Relaxed structures: GaAs0.6875Sb0.3125/Al0.6875Ga0.3125As0.6875Sb0.3125 on GaAs(001)

Each layer is strained to the substrate's lattice, and an alloy is one quasirandom cell.

A superlattice of the two layers (Al18As34Ga30Sb14), relaxed in r2SCAN:
96
Lattice="7.9917 0 0 0 7.9917 0 0 0 35.6448" pbc="T T T"
Ga 0.051 0.093 0.755
Ga 3.938 0.072 0.771
Ga 0.005 3.909 0.834
Ga 3.993 3.915 0.852
As 1.993 0.025 2.223
Sb 5.994 0.018 2.31
As 1.997 3.96 2.277
As 5.996 3.952 2.289
Ga 1.997 1.97 3.704
Ga 2.003 6.01 3.658
Ga 5.993 2.077 3.838
Ga 5.99 5.89 3.784
As 0.038 5.993 5.139
As 0.038 1.993 5.174
As 3.956 1.994 5.177
As 3.96 5.992 5.173
Ga 0.095 4.001 6.541
Ga 3.991 0.013 6.631
Ga 3.892 3.98 6.574
Ga 0.007 7.984 6.601
As 1.977 3.972 8.049
As 1.983 0.013 8.06
As 6.013 0.029 8.059
Sb 6.006 3.985 8.075
Ga 1.995 5.971 9.421
Ga 1.93 2.012 9.519
Ga 5.99 6.106 9.543
Ga 6.094 1.908 9.636
As 0.055 2.008 11.105
Sb 3.969 1.997 11.123
Sb 0.041 5.993 11.094
Sb 3.949 5.984 11.105
Ga 0.128 0.09 12.597
Ga 0 3.92 12.67
Ga 3.841 7.981 12.707
Ga 4.005 3.996 12.769
Sb 6.009 0.003 14.086
As 1.955 0.009 14.207
As 1.978 3.984 14.152
As 6.019 3.983 14.166
Ga 1.994 2.014 15.61
Ga 5.992 2.045 15.64
Ga 6.027 5.94 15.642
Ga 1.967 5.973 15.613
As 3.993 2.006 17.034
As 7.989 1.997 17.041
As 3.998 5.989 17.04
As 0.001 5.987 17.096
Al 0.004 0.024 18.495
Ga 3.992 0.017 18.477
Al 4.069 3.982 18.453
Al 7.913 3.966 18.466
As 5.993 0.036 19.908
As 1.997 0.059 19.946
As 5.989 3.941 19.963
Sb 1.998 3.954 20.009
Al 5.99 6.009 21.274
Al 1.999 6.119 21.409
Al 5.994 1.956 21.458
Al 1.996 1.893 21.595
As 4.038 1.937 22.953
As 7.949 1.941 22.98
Sb 4.038 6.03 22.99
Sb 7.947 6.03 22.986
Ga 4.078 3.877 24.433
Al 7.878 3.886 24.458
Al 4.012 0.114 24.567
Al 7.975 0.092 24.588
As 2.014 0.07 26.001
As 5.979 0.054 25.989
As 5.969 3.942 25.984
Sb 2.008 3.963 25.983
Ga 5.927 6.014 27.348
Al 5.984 1.976 27.469
Ga 2.099 6.098 27.457
Ga 2.002 1.933 27.583
As 7.944 1.942 28.934
As 4.036 1.966 28.94
As 4.049 6.038 28.931
Sb 7.968 6.022 28.948
Al 4.095 3.987 30.304
Ga 4.034 0.027 30.436
Al 7.876 3.863 30.399
Al 7.972 0.112 30.534
As 2.026 0.087 31.9
Sb 2.017 3.944 31.858
As 5.959 3.925 31.897
As 5.979 0.059 31.952
Al 5.992 5.975 33.237
Al 1.998 6.092 33.284
Al 2.029 1.943 33.525
Al 5.966 2.003 33.472
As 7.989 2.015 34.91
Sb 4.002 5.974 34.908
Sb 7.984 5.984 34.906
As 4.003 2.008 34.961
